Relaxed structures: Fm-3m SrF2(111) on P63/mmc WS2(0001)

4 cells of SrF2(111) on 7 of WS2(0001), with [01-1] along [5-4-10]; the film is strained by +2.6% and +2.6% in the plane and −2.2% along its normal. The learned potential PET-MAD placed the film on the substrate, for up to three pairs of terminations. DFT then relaxed up to 6 Å on each side of the interface, with the rest of the substrate held and the rest of the film rigid, and the same atoms of each slab alone.

The strained slab of Fm-3m SrF2(111) alone (48 F and 24 Sr atoms), relaxed in r2SCAN+rVV10:
72
Lattice="-1.5837 8.2292 0 -6.3348 -5.4861 0 0 0 32" pbc="T T F"
F -4.397 -0.187 7.116
F -1.229 2.555 7.113
F -5.188 3.926 7.117
F -2.019 6.672 7.117
Sr -5.189 -2.475 7.87
Sr -2.02 0.267 7.87
Sr -5.981 1.639 7.87
Sr -2.813 4.38 7.871
F -5.983 -4.761 8.66
F -2.815 -2.02 8.659
F -6.774 -0.649 8.659
F -3.605 2.096 8.66
F -5.189 -2.475 10.319
F -2.021 0.268 10.318
F -5.981 1.639 10.318
F -2.814 4.382 10.318
Sr -5.984 -4.764 11.111
Sr -2.815 -2.021 11.111
Sr -6.774 -0.649 11.111
Sr -3.608 2.095 11.112
F -4.399 -0.191 11.897
F -1.232 2.552 11.897
F -5.191 3.924 11.897
F -2.024 6.667 11.897
F -5.984 -4.763 13.586
F -2.817 -2.02 13.586
F -6.776 -0.648 13.586
F -3.608 2.095 13.586
Sr -4.399 -0.19 14.371
Sr -1.232 2.553 14.371
Sr -5.191 3.924 14.371
Sr -2.024 6.667 14.371
F -5.191 -2.477 15.157
F -2.024 0.266 15.157
F -5.983 1.638 15.157
F -2.816 4.381 15.157
F -4.4 -0.191 16.846
F -1.233 2.552 16.846
F -5.192 3.923 16.846
F -2.025 6.666 16.846
Sr -5.191 -2.476 17.631
Sr -2.024 0.267 17.631
Sr -5.983 1.638 17.631
Sr -2.816 4.381 17.631
F -5.983 -4.763 18.417
F -2.816 -2.02 18.417
F -6.775 -0.648 18.417
F -3.607 2.095 18.417
F -5.192 -2.477 20.106
F -2.025 0.266 20.106
F -5.984 1.637 20.106
F -2.817 4.381 20.106
Sr -5.985 -4.766 20.892
Sr -2.818 -2.023 20.892
Sr -6.777 -0.652 20.892
Sr -3.61 2.091 20.892
F -4.4 -0.189 21.684
F -1.233 2.554 21.684
F -5.192 3.925 21.684
F -2.025 6.668 21.684
F -5.983 -4.761 23.344
F -2.816 -2.018 23.344
F -6.775 -0.646 23.344
F -3.608 2.097 23.344
Sr -4.398 -0.19 24.132
Sr -1.231 2.553 24.132
Sr -5.19 3.924 24.132
Sr -2.022 6.667 24.132
F -5.193 -2.472 24.887
F -2.026 0.271 24.887
F -5.985 1.642 24.887
F -2.817 4.385 24.887
